Relaxed structures from a DFT study of Mo(OH)Cl4 adsorbed on Mo/Si-terminated tetragonal MoSi2(110)

They can include metastable forms and reference structures, such as a clean host or a free molecule. Learned potentials proposed many of the starting structures, and made any amorphous part.

A slab (Cl4HMo29OSi56, net moment 0.8 μB), relaxed in rev-vdW-DF2 with the first 42 atoms held:
91
Lattice="12.0174 0 0 -6.0044 10.4182 0 0 0 25" pbc="T T F"
Si 10.746 0.245 6
Mo 8.155 0.744 6
Si 5.564 1.243 6
Si 3.021 1.733 6
Mo 0.43 2.232 6
Si 9.857 2.732 6
Si 7.314 3.222 6
Mo 4.723 3.721 6
Si 2.132 4.22 6
Si -0.411 4.71 6
Mo -3.002 5.209 6
Si 6.424 5.708 6
Si 3.881 6.198 6
Mo 1.29 6.697 6
Si -1.301 7.197 6
Si -3.844 7.686 6
Mo 5.583 8.186 6
Si 2.992 8.685 6
Si 0.449 9.175 6
Mo -2.142 9.674 6
Si -4.733 10.173 6
Mo 0 0 8.274
Si 9.426 0.499 8.274
Si 6.884 0.989 8.274
Mo 4.293 1.488 8.274
Si 1.702 1.988 8.274
Si -0.841 2.477 8.274
Mo 8.585 2.977 8.274
Si 5.994 3.476 8.274
Si 3.451 3.966 8.274
Mo 0.86 4.465 8.274
Si -1.731 4.964 8.274
Si 7.744 5.454 8.274
Mo 5.153 5.953 8.274
Si 2.562 6.452 8.274
Si 0.019 6.942 8.274
Mo -2.572 7.441 8.274
Si 6.854 7.941 8.274
Si 4.312 8.431 8.274
Mo 1.721 8.93 8.274
Si -0.871 9.429 8.274
Si -3.413 9.919 8.274
Mo 8.147 0.727 10.522
Mo 0.43 2.231 10.539
Mo 4.729 3.736 10.523
Mo -2.998 5.213 10.517
Si 3.89 6.197 10.548
Mo 1.294 6.713 10.534
Mo 5.581 8.172 10.533
Mo -2.145 9.671 10.518
Si 10.752 0.257 10.571
Si 5.565 1.245 10.564
Si 3.019 1.731 10.572
Si 9.859 2.734 10.57
Si 7.314 3.221 10.562
Si 2.126 4.206 10.572
Si -0.413 4.705 10.579
Si 6.432 5.711 10.578
Si -1.303 7.199 10.554
Si -3.842 7.686 10.558
Si 2.985 8.686 10.551
Si 0.443 9.173 10.579
Si -4.729 10.179 10.579
Mo 4.305 1.492 12.716
Mo 8.573 2.975 12.713
Si 2.589 6.354 12.738
Mo -2.57 7.444 12.71
Si 4.311 8.507 12.747
Si 9.397 0.564 12.795
Si 6.893 0.985 12.821
Si 5.987 3.478 12.815
Si 3.485 3.9 12.807
Mo 0.888 4.478 12.759
Si -1.748 4.957 12.836
Si 7.784 5.444 12.823
Mo 5.142 5.968 12.813
Si -0.032 6.952 12.778
Si 6.897 7.934 12.793
Mo 1.734 8.912 12.824
Si -0.901 9.445 12.825
Si -3.393 9.927 12.837
Mo 5.982 10.406 12.763
Si 1.663 1.991 12.866
Si -0.807 2.478 12.861
Mo 3.389 7.475 14.849
O 1.864 8.852 14.906
Cl 1.717 5.536 15.139
Cl 5.051 9.424 15.146
Cl 5.227 5.917 15.275
H 1.206 8.746 15.619
Cl 3.165 7.601 17.212

A slab (Cl4HMo29OSi56, net moment 0.5 μB), relaxed in rev-vdW-DF2 with the first 42 atoms held:
91
Lattice="12.0174 0 0 -6.0044 10.4182 0 0 0 25" pbc="T T F"
Si 10.746 0.245 6
Mo 8.155 0.744 6
Si 5.564 1.243 6
Si 3.021 1.733 6
Mo 0.43 2.232 6
Si 9.857 2.732 6
Si 7.314 3.222 6
Mo 4.723 3.721 6
Si 2.132 4.22 6
Si -0.411 4.71 6
Mo -3.002 5.209 6
Si 6.424 5.708 6
Si 3.881 6.198 6
Mo 1.29 6.697 6
Si -1.301 7.197 6
Si -3.844 7.686 6
Mo 5.583 8.186 6
Si 2.992 8.685 6
Si 0.449 9.175 6
Mo -2.142 9.674 6
Si -4.733 10.173 6
Mo 0 0 8.274
Si 9.426 0.499 8.274
Si 6.884 0.989 8.274
Mo 4.293 1.488 8.274
Si 1.702 1.988 8.274
Si -0.841 2.477 8.274
Mo 8.585 2.977 8.274
Si 5.994 3.476 8.274
Si 3.451 3.966 8.274
Mo 0.86 4.465 8.274
Si -1.731 4.964 8.274
Si 7.744 5.454 8.274
Mo 5.153 5.953 8.274
Si 2.562 6.452 8.274
Si 0.019 6.942 8.274
Mo -2.572 7.441 8.274
Si 6.854 7.941 8.274
Si 4.312 8.431 8.274
Mo 1.721 8.93 8.274
Si -0.871 9.429 8.274
Si -3.413 9.919 8.274
Mo 8.158 0.75 10.518
Mo 0.435 2.242 10.523
Mo 4.722 3.731 10.525
Mo -3.002 5.211 10.536
Mo 1.293 6.688 10.522
Mo 5.578 8.175 10.52
Mo -2.146 9.665 10.52
Si 10.742 0.24 10.564
Si 5.566 1.241 10.562
Si 3.019 1.735 10.569
Si 9.855 2.726 10.573
Si 7.313 3.216 10.574
Si 2.146 4.217 10.587
Si -0.395 4.709 10.554
Si 6.409 5.709 10.555
Si 3.867 6.202 10.588
Si -1.3 7.201 10.572
Si -3.842 7.691 10.564
Si 2.994 8.683 10.568
Si 0.446 9.177 10.564
Si -4.729 10.178 10.565
Mo 4.291 1.477 12.708
Mo 1.722 8.942 12.708
Mo -6.004 10.416 12.708
Si 9.401 0.475 12.818
Si 6.909 0.956 12.812
Si -0.816 2.429 12.794
Mo 8.59 3.005 12.818
Si 5.945 3.434 12.802
Mo 0.811 4.478 12.764
Si -1.693 4.937 12.767
Si 7.698 5.443 12.768
Mo 5.203 5.943 12.765
Si 0.073 6.984 12.79
Mo -2.575 7.403 12.825
Si 6.826 7.984 12.778
Si -0.912 9.452 12.826
Si -3.385 9.938 12.825
Si 1.675 2.004 12.852
Si 3.477 3.964 12.87
Si 2.537 6.454 12.871
Si 4.336 8.417 12.853
Mo -2.992 5.275 14.904
O -2.658 7.299 14.914
Cl -0.506 4.794 15.184
Cl 6.537 5.736 15.182
Cl 8.576 2.898 15.287
H -2.166 7.672 15.67
Cl -2.903 5.544 17.269

A slab (Cl4HMo29OSi56, net moment 0.9 μB), relaxed in rev-vdW-DF2 with the first 42 atoms held:
91
Lattice="12.0174 0 0 -6.0044 10.4182 0 0 0 25" pbc="T T F"
Si 10.746 0.245 6
Mo 8.155 0.744 6
Si 5.564 1.243 6
Si 3.021 1.733 6
Mo 0.43 2.232 6
Si 9.857 2.732 6
Si 7.314 3.222 6
Mo 4.723 3.721 6
Si 2.132 4.22 6
Si -0.411 4.71 6
Mo -3.002 5.209 6
Si 6.424 5.708 6
Si 3.881 6.198 6
Mo 1.29 6.697 6
Si -1.301 7.197 6
Si -3.844 7.686 6
Mo 5.583 8.186 6
Si 2.992 8.685 6
Si 0.449 9.175 6
Mo -2.142 9.674 6
Si -4.733 10.173 6
Mo 0 0 8.274
Si 9.426 0.499 8.274
Si 6.884 0.989 8.274
Mo 4.293 1.488 8.274
Si 1.702 1.988 8.274
Si -0.841 2.477 8.274
Mo 8.585 2.977 8.274
Si 5.994 3.476 8.274
Si 3.451 3.966 8.274
Mo 0.86 4.465 8.274
Si -1.731 4.964 8.274
Si 7.744 5.454 8.274
Mo 5.153 5.953 8.274
Si 2.562 6.452 8.274
Si 0.019 6.942 8.274
Mo -2.572 7.441 8.274
Si 6.854 7.941 8.274
Si 4.312 8.431 8.274
Mo 1.721 8.93 8.274
Si -0.871 9.429 8.274
Si -3.413 9.919 8.274
Mo 8.161 0.758 10.52
Mo 0.435 2.236 10.515
Mo 4.725 3.733 10.534
Mo 9.013 5.196 10.533
Mo 1.285 6.694 10.514
Mo 5.577 8.171 10.52
Mo -2.142 9.674 10.542
Si 10.746 0.244 10.561
Si 5.558 1.233 10.576
Si 3.02 1.729 10.582
Si 9.862 2.734 10.574
Si 7.315 3.221 10.555
Si 2.129 4.221 10.555
Si -0.41 4.709 10.556
Si 6.423 5.709 10.556
Si 3.876 6.195 10.573
Si -1.299 7.201 10.58
Si -3.838 7.697 10.575
Si 2.992 8.686 10.56
Si 0.446 9.173 10.571
Si -4.73 10.174 10.571
Mo 12.004 0 12.714
Mo 0.86 4.466 12.71
Mo 1.735 8.93 12.713
Si 9.418 0.499 12.808
Si 6.917 0.925 12.802
Mo 4.323 1.499 12.77
Si 1.683 1.98 12.835
Si -0.806 2.467 12.813
Mo 8.575 2.989 12.803
Si 6.003 3.404 12.769
Si 3.408 3.975 12.785
Si -1.689 4.96 12.787
Si 7.737 5.527 12.769
Mo 5.163 5.939 12.804
Si 2.526 6.463 12.811
Si 0.036 6.95 12.834
Mo -2.603 7.43 12.767
Si 6.821 8.003 12.803
Si 4.321 8.432 12.807
Si -0.906 9.43 12.866
Si -3.378 9.918 12.864
Mo 6.863 4.477 14.912
Cl 5.178 2.476 15.162
Cl 8.705 2.91 15.249
Cl -3.49 6.458 15.181
Cl 5.02 6.032 15.264
O 6.898 4.407 16.877
H 6.444 5.144 17.32

A slab (Cl4HMo29OSi56, net moment 0.8 μB), relaxed in rev-vdW-DF2 with the first 42 atoms held:
91
Lattice="12.0174 0 0 -6.0044 10.4182 0 0 0 25" pbc="T T F"
Si 10.746 0.245 6
Mo 8.155 0.744 6
Si 5.564 1.243 6
Si 3.021 1.733 6
Mo 0.43 2.232 6
Si 9.857 2.732 6
Si 7.314 3.222 6
Mo 4.723 3.721 6
Si 2.132 4.22 6
Si -0.411 4.71 6
Mo -3.002 5.209 6
Si 6.424 5.708 6
Si 3.881 6.198 6
Mo 1.29 6.697 6
Si -1.301 7.197 6
Si -3.844 7.686 6
Mo 5.583 8.186 6
Si 2.992 8.685 6
Si 0.449 9.175 6
Mo -2.142 9.674 6
Si -4.733 10.173 6
Mo 0 0 8.274
Si 9.426 0.499 8.274
Si 6.884 0.989 8.274
Mo 4.293 1.488 8.274
Si 1.702 1.988 8.274
Si -0.841 2.477 8.274
Mo 8.585 2.977 8.274
Si 5.994 3.476 8.274
Si 3.451 3.966 8.274
Mo 0.86 4.465 8.274
Si -1.731 4.964 8.274
Si 7.744 5.454 8.274
Mo 5.153 5.953 8.274
Si 2.562 6.452 8.274
Si 0.019 6.942 8.274
Mo -2.572 7.441 8.274
Si 6.854 7.941 8.274
Si 4.312 8.431 8.274
Mo 1.721 8.93 8.274
Si -0.871 9.429 8.274
Si -3.413 9.919 8.274
Mo 8.152 0.755 10.525
Mo 0.431 2.232 10.543
Mo 4.725 3.711 10.524
Mo 9.01 5.198 10.522
Mo 1.288 6.694 10.512
Mo 5.586 8.189 10.512
Mo -2.137 9.684 10.521
Si 10.745 0.243 10.57
Si 5.574 1.241 10.59
Si 3.031 1.733 10.569
Si 9.846 2.732 10.571
Si 7.302 3.224 10.587
Si 2.134 4.221 10.573
Si -0.411 4.712 10.567
Si 6.427 5.705 10.566
Si 3.879 6.198 10.558
Si -1.297 7.201 10.562
Si -3.846 7.682 10.562
Si 2.994 8.684 10.558
Si 0.447 9.178 10.566
Si -4.732 10.17 10.57
Mo 5.155 5.964 12.706
Mo -2.571 7.442 12.707
Mo 1.72 8.916 12.706
Mo 0.001 0.012 12.797
Si 9.38 0.46 12.793
Mo 4.253 1.498 12.77
Si 1.727 1.983 12.821
Si -0.866 2.481 12.813
Mo 8.634 2.967 12.782
Si 3.5 3.998 12.8
Mo 0.856 4.453 12.797
Si -1.75 5.008 12.783
Si 7.77 5.443 12.847
Si 2.536 6.481 12.802
Si 0.044 6.968 12.806
Si 6.831 7.916 12.807
Si 4.338 8.397 12.802
Si -0.893 9.441 12.844
Si -3.389 9.88 12.789
Si 6.908 0.986 12.87
Si 5.974 3.478 12.862
Mo 0.425 2.233 14.992
Cl 9.898 2.735 15.206
Cl 0.904 4.625 15.245
Cl 5.976 10.255 15.245
Cl 2.898 1.746 15.283
O 0.313 2.253 16.945
H 1.148 2.098 17.422
